Relaxed structures from a DFT study of a Si dangling bond (backed by two Si and one O) near the interface of Al2O3 on Si(001)

They can include metastable forms and reference structures, such as a clean host or a free molecule. Learned potentials proposed many of the starting structures, and made any amorphous part.

A reaction's end (Al54H4O93Si104), relaxed in HSE06:
255
Lattice="10.8885 0 0 0 10.8885 0 0.0498 0.3116 31.9149" pbc="T T T"
O 1.394 4.211 0.054
O 3.996 7.097 0.161
Si 2.605 3.05 0.369
Si 5.271 6.155 0.414
Si 0.217 5.262 0.524
Si 5.991 10.427 0.509
Si 8.361 2.59 0.562
Si 10.729 0.5 0.704
Si 7.766 8.818 0.67
Si 2.99 8.264 0.768
H 4.851 4.931 1.331
Si 6.854 1.331 1.849
Si 1.347 6.933 1.822
Si 1.485 1.625 1.948
Si 9.551 4.161 1.897
Si 6.856 7.054 1.901
Si 9.521 9.741 1.905
Si 4.29 9.689 2.018
Si 3.791 3.984 2.137
Si 2.809 0.162 3.24
Si 5.489 2.763 3.216
Si 8.189 5.57 3.185
Si 0.018 8.308 3.187
Si 10.89 2.844 3.327
Si 2.676 5.65 3.329
Si 8.198 0.142 3.363
Si 5.514 8.288 3.401
Si 6.82 4.205 4.556
Si 9.54 6.953 4.577
Si 1.405 9.666 4.559
Si 4.13 1.482 4.656
Si 9.553 1.508 4.697
Si 1.352 4.235 4.666
Si 4.095 6.941 4.682
Si 6.875 9.647 4.726
Si 0.057 0.12 5.969
Si 5.479 0.131 6.033
Si 2.753 2.865 5.984
Si 8.173 2.886 5.99
Si 5.475 5.551 5.966
Si 10.89 5.608 5.992
Si 2.735 8.326 5.986
Si 8.232 8.278 6.028
Si 1.397 1.489 7.344
Si 4.117 4.217 7.338
Si 6.834 6.914 7.347
Si 9.598 9.664 7.35
Si 6.838 1.516 7.371
Si 9.54 4.237 7.353
Si 1.386 6.961 7.35
Si 4.097 9.658 7.368
Si 2.744 0.132 8.719
Si 8.229 0.141 8.698
Si 0.02 2.854 8.693
Si 5.466 2.879 8.711
Si 2.766 5.586 8.689
Si 8.197 5.584 8.725
Si 0.048 8.322 8.719
Si 5.474 8.29 8.703
Si 4.111 1.503 10.044
Si 1.393 4.223 10.033
Si 6.861 9.66 10.042
Si 9.565 1.499 10.096
Si 6.838 4.223 10.077
Si 4.126 6.928 10.079
Si 9.56 6.976 10.056
Si 1.387 9.67 10.103
Si 5.518 0.172 11.366
Si 2.736 2.842 11.389
Si 8.171 2.851 11.443
Si 0.04 5.609 11.37
Si 2.756 8.287 11.427
Si 8.206 8.316 11.441
Si 0.025 0.135 11.482
Si 5.529 5.604 11.45
Si 4.154 4.169 12.696
Si 9.537 4.286 12.706
Si 4.181 9.681 12.674
Si 1.399 1.515 12.815
Si 6.825 1.478 12.838
Si 1.377 6.926 12.784
Si 6.9 6.961 12.857
Si 9.516 9.676 12.854
Si 2.819 5.514 14.009
Si 10.837 2.938 14.057
Si 5.526 8.418 14.102
Si 2.857 10.989 14.06
Si 5.446 2.859 14.165
Si 8.274 5.568 14.225
Si 10.874 8.271 14.165
Si 8.148 0.144 14.273
Si 4.151 6.964 15.26
Si 1.434 4.189 15.36
Si 1.439 9.668 15.36
Si 9.496 1.653 15.517
Si 6.83 4.193 15.529
Si 4.099 1.472 15.556
Si 9.596 6.939 15.683
Si 6.766 9.682 15.712
Si 0.465 0.604 16.398
Si 2.154 2.283 16.56
Si 5.696 5.902 16.642
Si 2.673 8.131 16.61
Si 0.517 5.803 16.757
Si 7.954 2.727 17.037
Si 7.975 8.103 17.021
Si 5.599 0.435 17.087
O 1.568 7.017 17.144
O 6.852 6.912 17.277
O 6.971 1.382 17.5
H 0.156 0.315 17.827
H 4.919 5.353 17.769
O 3.59 8.709 17.793
O 2.181 2.357 18.221
O 0.441 5.042 18.206
O 8.521 8.758 18.385
O 8.282 3.349 18.465
O 5.2 0.382 18.72
Al 1.069 3.628 19.247
Al 1.614 0.856 19.282
O 1.494 10.036 19.283
Al 7.03 0.892 19.401
Al 3.732 8.268 19.451
O 8.787 0.61 19.6
O 2.506 4.669 19.601
O 5.431 7.612 19.612
O 0.349 2.054 19.683
O 5.415 4.704 19.828
Al 1.165 6.047 19.752
O 7.922 5.614 19.858
Al 8.65 9.636 19.925
Al 6.261 6.154 20.046
O 2.248 7.476 19.997
Al 7.638 3.777 20.139
O 10.695 7.203 20.092
O 6.585 2.299 20.307
O 6.913 10.167 20.301
Al 4.448 0.217 20.404
Al 0.859 8.782 20.352
O 2.904 1.059 20.496
Al 9.836 1.601 20.625
Al 3.908 4.428 20.584
O 0.286 4.674 20.574
Al 9.125 6.632 20.698
O 4.29 9.412 20.682
O 10.171 9.625 20.803
Al 6.027 8.724 20.96
O 8.083 8.109 21.076
O 9.072 3.131 21.152
O 4.142 3.033 21.631
O 6.122 6.61 21.792
O 5.238 0.734 21.912
O 10.619 0.929 22.038
O 6.939 4.056 22.049
O 3.42 5.493 22.015
Al 2.823 1.902 22.055
Al 5.862 2.501 22.059
Al 10.448 4.442 22.142
O 1.38 9.204 22.108
O 9.095 5.692 22.225
O 1.546 3.114 22.388
Al 10.65 10.035 22.513
O 6.223 9.142 22.725
Al 4.668 6.467 22.754
O 7.372 1.672 22.901
Al 8.215 8.446 22.878
Al 6.675 10.934 22.901
Al 8.336 3.121 22.957
Al 2.186 4.643 22.986
O 0.732 5.605 23.051
Al 7.234 5.576 23.092
O 3.992 7.968 23.249
O 10.003 8.304 23.176
O 8.357 10.217 23.245
O 2.177 0.881 23.318
O 10.082 3.168 23.428
Al 2.434 8.767 23.402
Al 0.441 1.806 23.501
Al 10.916 6.993 23.94
O 7.665 7.152 23.947
O 5.302 2.737 23.966
O 5.5 5.571 23.987
O 10.757 10.821 24.239
O 7.974 4.353 24.296
Al 4.988 9.182 24.263
O 2.996 4.157 24.456
O 5.736 10.83 24.484
O 1.475 7.841 24.567
Al 4.767 4.208 24.709
O 3.206 9.753 24.713
Al 9.143 10.479 24.83
Al 2.153 0.439 25.076
Al 5.092 1.426 25.082
O 1.061 2.056 25.287
O 10.285 6.147 25.351
Al 8.894 5.064 25.579
Al 7.411 7.686 25.634
O 5.723 8.299 25.628
O 3.459 1.566 25.665
O 8.573 9.041 25.688
Al 2.356 3.13 25.854
O 8.542 0.591 26.178
Al 2.013 8.446 26.189
O 7.752 6.108 26.426
O 1.46 10.228 26.445
O 4.531 4.349 26.483
O 5.882 2.006 26.566
O 1.871 4.875 26.642
O 3.482 7.443 26.736
O 9.884 4.225 26.803
Al 0.288 5.754 26.92
Al 3.442 5.713 27.056
Al 7.361 1.364 27.184
O 0.813 7.525 27.172
Al 8.245 9.762 27.344
Al 5.207 8.122 27.397
O 2.814 2.873 27.721
Al 4.759 2.866 27.695
O 7.26 8.295 27.654
Al 0.439 10.873 27.76
O 9.954 9.738 27.931
Al 9.677 2.987 27.99
Al 7.636 6.599 28.146
O 7.967 2.652 28.165
O 5.666 6.54 28.209
O 7.072 10.884 28.226
O 10.609 1.524 28.332
O 4.71 9.42 28.381
O 9.442 6.916 28.535
Al 10.655 8.152 28.466
O 0.504 5.255 28.683
O 4.47 1.357 28.802
Al 1.917 4.229 28.75
O 3.346 5.296 28.829
Al 2.744 1.581 28.997
O 5.633 3.789 28.97
O 1.824 10.985 28.954
Al 5.474 10.747 29.129
O 7.973 5.239 29.27
Al 5.029 5.412 29.382
Al 7.325 3.645 29.533
Al 9.818 5.43 29.62
O 9.879 3.525 29.677
O 1.618 2.757 29.809
O 0.574 8.643 29.853
Al 10.857 2.106 30.168
Al 1.404 9.986 30.39
O 5.717 10.874 30.851
O 0.409 0.482 31.045
O 5.617 5.725 30.963
O 7.535 3.198 31.172
O 10.264 6.018 31.184
H 8.218 8.696 31.215
O 2.577 9.61 31.548
O 9.784 2.013 31.903
